Relaxed structures from a DFT study of an adlayer of atomic H on Si-terminated TaSi2(10-12)

They can include metastable forms and reference structures, such as a clean host or a free molecule. Learned potentials proposed many of the starting structures, and made any amorphous part.

A slab (H36Si60Ta27), relaxed in rev-vdW-DF2 with the first 45 atoms held:
123
Lattice="14.3049 0 0 -4.6427 10.6756 0 0 0 22.5" pbc="T T F"
Si 10.787 1.638 6
Si 6.519 2.264 6.038
Si -0.298 5.197 6
Si 9.74 5.822 6.038
Si 2.923 8.755 6
Si -1.344 9.381 6.038
Si 13.721 0.529 6.488
Si 2.636 4.087 6.488
Si 5.857 7.646 6.488
Ta 8.317 0.564 6.88
Si 4.068 1.101 6.86
Ta 11.538 4.123 6.88
Si 7.289 4.66 6.86
Ta 0.454 7.681 6.88
Si 10.509 8.218 6.86
Ta 0.257 3.004 7.31
Ta 3.478 6.563 7.31
Ta 6.698 10.121 7.31
Ta 1.67 0.107 7.74
Ta 4.891 3.665 7.74
Ta 8.112 7.224 7.74
Si 9.069 3.049 7.759
Si -2.015 6.607 7.759
Si 1.205 10.166 7.759
Si 12.182 1.921 8.132
Si 1.098 5.48 8.132
Si 4.319 9.038 8.132
Si 6.761 2.045 8.581
Si 2.493 2.671 8.62
Si 9.981 5.604 8.581
Si 5.714 6.229 8.62
Si -1.103 9.162 8.581
Si 8.935 9.788 8.62
Si 9.695 0.936 9.069
Si -1.389 4.494 9.069
Si 1.831 8.053 9.069
Si 0.042 1.508 9.442
Si 3.263 5.067 9.442
Si 6.483 8.625 9.442
Ta 4.291 0.971 9.461
Ta 7.512 4.53 9.461
Ta 10.733 8.088 9.461
Ta 10.536 3.411 9.891
Ta -0.548 6.97 9.891
Ta 2.672 10.528 9.891
Ta 11.931 0.505 10.313
Si 5.053 3.465 10.306
Si 8.243 7.002 10.347
Ta 4.084 7.608 10.253
Si -2.78 10.555 10.322
Ta 0.848 4.064 10.38
Si 8.193 2.316 10.711
Si 11.348 5.868 10.707
Si 0.32 9.38 10.677
Si 2.767 2.427 11.197
Si 5.978 6.037 11.158
Si 1.701 6.627 11.213
Si 9.208 9.647 11.174
Si 4.937 10.227 11.229
Si 12.752 2.938 11.252
Si 5.728 1.339 11.601
Si 8.913 4.864 11.639
Si -2.206 8.427 11.646
Si -0.876 5.393 11.947
Ta 0.422 1.4 12.021
Si 10.307 1.9 12.012
Ta 3.533 4.942 11.992
Ta 6.65 8.505 12.112
Si 2.39 9.062 12.158
Ta 6.497 3.815 12.432
Ta 3.462 0.153 12.505
Ta 9.709 7.384 12.485
Si 4.151 7.606 12.757
Ta 0.006 7.952 12.819
Ta 7.899 0.894 12.886
Si 1.101 3.911 12.927
Ta 11.114 4.318 12.853
H 8.334 8.605 12.992
H -0.072 6.106 13.182
Si 4.223 2.705 13.298
H 5.036 4.803 13.26
H 1.285 2.37 13.446
Si -3.475 9.865 13.431
H 2.505 4.546 13.531
Si 7.299 6.175 13.514
H 3.746 6.28 13.536
H 0.103 0.497 13.638
Si 12.724 2.031 13.697
H 6.664 7.745 13.796
H -0.865 9.394 13.757
Si 1.108 10.339 13.826
Si 4.927 9.515 13.933
Si 7.221 10.511 13.901
H 2.525 0.544 13.98
H 5.804 3.088 14.02
H 8.871 6.564 13.971
H 9.659 8.389 13.973
H 4.397 0.634 14.089
Si 8.351 3.368 14.127
H 0.401 4.305 14.198
Si -2.84 6.716 14.194
H -1.354 7.346 14.176
H 6.732 1.009 14.31
H 8.809 1.824 14.294
H 11.78 3.309 14.26
H 9.85 3.994 14.282
H 11.995 5.194 14.333
H 1.202 7.474 14.295
H 3.849 10.661 14.402
H 10.587 0.183 14.75
H 3.689 2.869 14.691
H -3.396 9.737 14.926
H -0.897 2.251 15.038
H 7.011 6.149 15.005
H 7.979 9.93 15.076
H 4.91 8.966 15.336
H 1.136 9.911 15.267
H 8.176 3.559 15.612
H -2.991 6.95 15.672
Si 0.767 7.283 15.776
H 0.358 5.862 15.936
H -0.26 8.215 16.299
H 2.094 7.54 16.404

A slab (H36Si60Ta27), relaxed in rev-vdW-DF2 with the first 45 atoms held:
123
Lattice="14.3049 0 0 -4.6427 10.6756 0 0 0 22.5" pbc="T T F"
Si 10.787 1.638 6
Si 6.519 2.264 6.038
Si -0.298 5.197 6
Si 9.74 5.822 6.038
Si 2.923 8.755 6
Si -1.344 9.381 6.038
Si 13.721 0.529 6.488
Si 2.636 4.087 6.488
Si 5.857 7.646 6.488
Ta 8.317 0.564 6.88
Si 4.068 1.101 6.86
Ta 11.538 4.123 6.88
Si 7.289 4.66 6.86
Ta 0.454 7.681 6.88
Si 10.509 8.218 6.86
Ta 0.257 3.004 7.31
Ta 3.478 6.563 7.31
Ta 6.698 10.121 7.31
Ta 1.67 0.107 7.74
Ta 4.891 3.665 7.74
Ta 8.112 7.224 7.74
Si 9.069 3.049 7.759
Si -2.015 6.607 7.759
Si 1.205 10.166 7.759
Si 12.182 1.921 8.132
Si 1.098 5.48 8.132
Si 4.319 9.038 8.132
Si 6.761 2.045 8.581
Si 2.493 2.671 8.62
Si 9.981 5.604 8.581
Si 5.714 6.229 8.62
Si -1.103 9.162 8.581
Si 8.935 9.788 8.62
Si 9.695 0.936 9.069
Si -1.389 4.494 9.069
Si 1.831 8.053 9.069
Si 0.042 1.508 9.442
Si 3.263 5.067 9.442
Si 6.483 8.625 9.442
Ta 4.291 0.971 9.461
Ta 7.512 4.53 9.461
Ta 10.733 8.088 9.461
Ta 10.536 3.411 9.891
Ta -0.548 6.97 9.891
Ta 2.672 10.528 9.891
Si 5.058 3.453 10.306
Si 8.272 6.995 10.334
Ta 4.071 7.634 10.33
Si -2.782 10.556 10.328
Ta 11.933 0.505 10.395
Ta 0.855 4.072 10.383
Si 8.182 2.306 10.7
Si 11.355 5.89 10.72
Si 0.317 9.385 10.677
Si 5.983 6.017 11.149
Si 2.774 2.423 11.19
Si 12.776 3.024 11.21
Si 9.197 9.576 11.198
Si 4.886 10.188 11.191
Si 1.701 6.63 11.258
Si 5.748 1.315 11.605
Si 8.915 4.863 11.634
Si -2.216 8.438 11.648
Si 10.29 1.972 12.034
Ta 3.553 4.94 11.989
Si -0.865 5.425 11.962
Ta 6.627 8.462 12.03
Ta 0.392 1.413 12.062
Si 2.395 9.054 12.066
Ta 6.535 3.772 12.41
Ta 3.461 0.158 12.505
Ta 9.706 7.366 12.464
Ta -0.008 7.969 12.825
Ta 7.941 0.862 12.88
Si 1.138 3.914 12.927
Ta 11.136 4.372 12.877
Si 4.319 7.521 12.897
Si 12.155 0.288 13.079
H 5.066 4.684 13.23
H -0.116 6.128 13.24
Si 4.254 2.693 13.298
H 1.363 2.371 13.43
Si -3.563 9.792 13.434
H 2.553 4.547 13.522
H 4.03 6.031 13.497
Si 7.254 6.272 13.455
H 0.281 0.555 13.726
Si 12.893 2.432 13.746
H 7.202 8.11 13.709
H 9.427 8.576 13.812
H -0.903 9.41 13.762
Si 1.112 10.296 13.812
H 8.862 6.512 13.944
Si 5.377 9.764 13.906
H 2.561 0.572 13.988
H 5.863 3.059 14.012
H 10.761 0.513 14.072
H 4.431 0.628 14.077
Si 8.357 3.361 14.128
H 3.529 8.032 14.102
H 0.489 4.331 14.222
H -1.432 7.446 14.211
H 8.145 10.172 14.203
H 6.799 0.885 14.328
H 9.851 4.017 14.28
Si -2.899 6.797 14.264
H 3.928 10.427 14.274
H 8.769 1.799 14.351
H 11.775 3.49 14.364
H 11.962 5.294 14.364
H 1.161 7.633 14.387
H 3.741 2.877 14.697
H 6.815 6.301 14.902
H -3.325 9.646 14.91
H -0.876 2.399 15.16
H 5.552 9.367 15.347
H 1.108 9.875 15.253
H 8.184 3.579 15.611
H 2.248 5.914 15.617
Si 1.074 6.823 15.693
H 11.225 6.976 15.747
H -0.195 6.08 15.889
H 1.251 7.873 16.731

A slab (H36Si60Ta27), relaxed in rev-vdW-DF2 with the first 45 atoms held:
123
Lattice="14.3049 0 0 -4.6427 10.6756 0 0 0 22.5" pbc="T T F"
Si 10.787 1.638 6
Si 6.519 2.264 6.038
Si -0.298 5.197 6
Si 9.74 5.822 6.038
Si 2.923 8.755 6
Si -1.344 9.381 6.038
Si 13.721 0.529 6.488
Si 2.636 4.087 6.488
Si 5.857 7.646 6.488
Ta 8.317 0.564 6.88
Si 4.068 1.101 6.86
Ta 11.538 4.123 6.88
Si 7.289 4.66 6.86
Ta 0.454 7.681 6.88
Si 10.509 8.218 6.86
Ta 0.257 3.004 7.31
Ta 3.478 6.563 7.31
Ta 6.698 10.121 7.31
Ta 1.67 0.107 7.74
Ta 4.891 3.665 7.74
Ta 8.112 7.224 7.74
Si 9.069 3.049 7.759
Si -2.015 6.607 7.759
Si 1.205 10.166 7.759
Si 12.182 1.921 8.132
Si 1.098 5.48 8.132
Si 4.319 9.038 8.132
Si 6.761 2.045 8.581
Si 2.493 2.671 8.62
Si 9.981 5.604 8.581
Si 5.714 6.229 8.62
Si -1.103 9.162 8.581
Si 8.935 9.788 8.62
Si 9.695 0.936 9.069
Si -1.389 4.494 9.069
Si 1.831 8.053 9.069
Si 0.042 1.508 9.442
Si 3.263 5.067 9.442
Si 6.483 8.625 9.442
Ta 4.291 0.971 9.461
Ta 7.512 4.53 9.461
Ta 10.733 8.088 9.461
Ta 10.536 3.411 9.891
Ta -0.548 6.97 9.891
Ta 2.672 10.528 9.891
Ta 11.936 0.506 10.321
Si 5.06 3.469 10.305
Si 8.245 7.002 10.349
Ta 4.085 7.61 10.252
Si -2.796 10.554 10.316
Ta 0.844 4.07 10.38
Si 8.195 2.316 10.715
Si 11.345 5.865 10.707
Si 0.316 9.382 10.666
Si 2.781 2.457 11.178
Si 5.979 6.038 11.156
Si 1.699 6.64 11.217
Si 9.209 9.636 11.154
Si 4.934 10.231 11.23
Si 12.758 2.932 11.263
Si 5.728 1.336 11.613
Si 8.915 4.86 11.639
Si -2.202 8.425 11.626
Si -0.882 5.396 11.947
Si 10.302 1.903 12.015
Ta 3.54 4.959 11.986
Ta 0.469 1.389 12.051
Ta 6.648 8.509 12.113
Si 2.374 9.082 12.18
Ta 3.461 0.156 12.429
Ta 6.494 3.817 12.439
Ta 9.705 7.387 12.498
Si 4.145 7.625 12.754
Ta -0.001 7.962 12.811
Ta 7.898 0.901 12.894
Si 1.119 3.962 12.926
Ta 11.115 4.313 12.859
H 8.311 8.589 13.001
H -0.094 6.122 13.183
Si 4.221 2.708 13.284
H 5.028 4.802 13.265
H 2.052 0.82 13.427
Si -3.533 9.76 13.398
H 1.224 2.446 13.486
H 2.52 4.593 13.533
Si 7.29 6.169 13.527
H 3.753 6.301 13.536
H 0.008 0.363 13.591
Si 12.723 2.041 13.697
H -0.938 9.417 13.716
H 6.641 7.729 13.791
Si 1.029 10.389 13.787
Si 4.914 9.532 13.931
Si 7.211 10.524 13.913
H 5.79 3.1 14.031
H 8.863 6.561 13.976
H 9.664 8.423 13.987
H 4.205 0.66 14.1
Si 8.348 3.37 14.136
H 0.417 4.364 14.194
Si -2.837 6.704 14.206
H -1.363 7.357 14.179
H 6.704 1.014 14.301
H 8.807 1.827 14.307
H 11.746 3.29 14.275
H 9.843 4.005 14.284
H 12.009 5.185 14.336
H 1.21 7.49 14.277
H 3.821 10.662 14.416
H 3.65 2.869 14.663
H 10.576 0.203 14.754
H -3.244 9.78 14.871
H -0.864 2.279 15.018
H 7.012 6.151 15.019
H 7.962 9.938 15.089
H 1.033 9.974 15.233
H 4.911 8.977 15.332
H 8.172 3.568 15.62
H -2.996 6.929 15.684
Si 0.813 7.337 15.771
H 0.485 5.9 15.97
H -0.262 8.219 16.283
H 2.131 7.685 16.373

A slab (H36Si60Ta27), relaxed in rev-vdW-DF2 with the first 45 atoms held:
123
Lattice="14.3049 0 0 -4.6427 10.6756 0 0 0 22.5" pbc="T T F"
Si 10.787 1.638 6
Si 6.519 2.264 6.038
Si -0.298 5.197 6
Si 9.74 5.822 6.038
Si 2.923 8.755 6
Si -1.344 9.381 6.038
Si 13.721 0.529 6.488
Si 2.636 4.087 6.488
Si 5.857 7.646 6.488
Ta 8.317 0.564 6.88
Si 4.068 1.101 6.86
Ta 11.538 4.123 6.88
Si 7.289 4.66 6.86
Ta 0.454 7.681 6.88
Si 10.509 8.218 6.86
Ta 0.257 3.004 7.31
Ta 3.478 6.563 7.31
Ta 6.698 10.121 7.31
Ta 1.67 0.107 7.74
Ta 4.891 3.665 7.74
Ta 8.112 7.224 7.74
Si 9.069 3.049 7.759
Si -2.015 6.607 7.759
Si 1.205 10.166 7.759
Si 12.182 1.921 8.132
Si 1.098 5.48 8.132
Si 4.319 9.038 8.132
Si 6.761 2.045 8.581
Si 2.493 2.671 8.62
Si 9.981 5.604 8.581
Si 5.714 6.229 8.62
Si -1.103 9.162 8.581
Si 8.935 9.788 8.62
Si 9.695 0.936 9.069
Si -1.389 4.494 9.069
Si 1.831 8.053 9.069
Si 0.042 1.508 9.442
Si 3.263 5.067 9.442
Si 6.483 8.625 9.442
Ta 4.291 0.971 9.461
Ta 7.512 4.53 9.461
Ta 10.733 8.088 9.461
Ta 10.536 3.411 9.891
Ta -0.548 6.97 9.891
Ta 2.672 10.528 9.891
Ta 11.933 0.519 10.304
Si 5.038 3.472 10.334
Si 8.247 7.011 10.339
Ta 4.078 7.601 10.299
Si -2.774 10.553 10.315
Ta 0.839 4.053 10.36
Si 8.196 2.323 10.707
Si 11.374 5.867 10.716
Si 0.35 9.389 10.709
Si 2.761 2.413 11.132
Si 12.757 2.948 11.248
Si 5.979 6.037 11.173
Si 1.677 6.643 11.162
Si 9.213 9.652 11.153
Si 4.945 10.258 11.216
Si 5.731 1.339 11.58
Si -2.177 8.429 11.612
Si 8.908 4.879 11.67
Ta 0.414 1.388 12.001
Si 10.304 1.924 12.018
Ta 3.432 4.909 11.974
Si -0.84 5.36 11.973
Ta 6.715 8.571 12.067
Si 2.47 9.014 12.248
Ta 3.47 0.175 12.518
Ta 6.473 3.845 12.505
Ta 9.746 7.399 12.459
Si 4.362 7.55 12.833
Ta 7.889 0.925 12.906
Si 1.23 3.862 12.925
Ta 11.124 4.328 12.853
Ta 0.047 7.983 12.901
H 8.384 8.64 12.976
H 4.853 4.672 13.223
H -0.027 6.128 13.233
H 1.259 2.312 13.429
Si 3.975 2.737 13.385
Si -3.455 9.873 13.429
Si 7.356 6.309 13.464
H 0.101 0.482 13.623
Si 12.753 2.078 13.691
H 2.701 5.759 13.671
H 6.707 7.884 13.763
H -0.949 9.4 13.753
Si 4.923 9.68 13.826
Si 7.27 10.553 13.835
H 5.595 2.873 13.872
H 8.996 6.598 13.95
H 9.703 8.431 13.93
Si 1.118 10.369 13.893
H 2.539 0.581 13.987
H 4.694 6.732 14.044
H 4.397 0.655 14.086
Si 8.46 3.361 14.08
H 6.361 4.662 14.085
H 0.501 4.27 14.176
Si -2.828 6.735 14.197
H -1.364 7.367 14.198
H 6.69 1.124 14.278
H 11.794 3.331 14.264
H 9.952 3.993 14.317
H 12.015 5.216 14.319
H 8.411 0.059 14.44
H 8.786 1.813 14.362
Si 1.773 6.825 14.501
H 10.574 0.233 14.626
H 0.555 8.024 14.679
H 3.583 2.876 14.829
H -3.379 9.754 14.925
H -0.859 2.279 15.028
H 7.193 6.332 14.965
H 7.945 9.991 15.069
H 4.88 9.047 15.196
H 2.784 7.618 15.271
H 1.132 10.077 15.362
H 8.235 3.65 15.541
H 1.213 5.831 15.473
H 11.26 6.954 15.667
